Relaxed structures: P3121 Te(10-10) on Fm-3m KCl(100)

3 cells of Te(10-10) on 4 of KCl(100), with [1-210] along [011]; the film is strained by −1.1% and −1.2% in the plane and +1.6% along its normal. The learned potential PET-MAD placed the film on the substrate, for up to three pairs of terminations. DFT then relaxed up to 6 Å on each side of the interface, with the rest of the substrate held and the rest of the film rigid, and the same atoms of each slab alone.

The strained slab of P3121 Te(10-10) alone (Te54), relaxed in r2SCAN+rVV10:
54
Lattice="4.4126 0 0 0 17.6503 0 0 0 35.84" pbc="T T F"
Te 1.557 1.125 7.048
Te 1.557 7.008 7.048
Te 1.558 12.891 7.048
Te 4.252 3.124 8.007
Te 4.252 9.008 8.008
Te 4.252 14.89 8.007
Te 1.609 5.087 9.077
Te 1.609 10.97 9.077
Te 1.609 16.853 9.076
Te 3.822 1.265 10.996
Te 3.822 7.148 10.996
Te 3.822 13.032 10.996
Te 2.06 3.256 12.035
Te 2.06 9.139 12.035
Te 2.06 15.023 12.035
Te 3.852 5.212 13.063
Te 3.852 11.095 13.063
Te 3.852 16.979 13.063
Te 1.641 1.294 14.916
Te 1.641 7.178 14.916
Te 1.641 13.061 14.916
Te 4.266 3.256 15.963
Te 4.266 9.139 15.963
Te 4.266 15.023 15.963
Te 1.646 5.212 16.991
Te 1.646 11.095 16.991
Te 1.646 16.979 16.991
Te 3.847 1.294 18.844
Te 3.847 7.178 18.844
Te 3.847 13.061 18.844
Te 2.06 3.256 19.891
Te 2.06 9.139 19.891
Te 2.06 15.023 19.891
Te 3.852 5.212 20.919
Te 3.852 11.095 20.919
Te 3.852 16.979 20.919
Te 1.641 1.294 22.772
Te 1.641 7.178 22.772
Te 1.641 13.061 22.772
Te 4.266 3.256 23.82
Te 4.266 9.139 23.82
Te 4.266 15.023 23.82
Te 1.614 5.24 24.838
Te 1.614 11.123 24.838
Te 1.614 17.007 24.838
Te 3.804 1.448 26.78
Te 3.804 7.332 26.78
Te 3.804 13.215 26.78
Te 2.053 3.407 27.912
Te 2.053 9.291 27.912
Te 2.053 15.174 27.912
Te 3.751 5.412 28.846
Te 3.751 11.296 28.846
Te 3.751 17.179 28.846
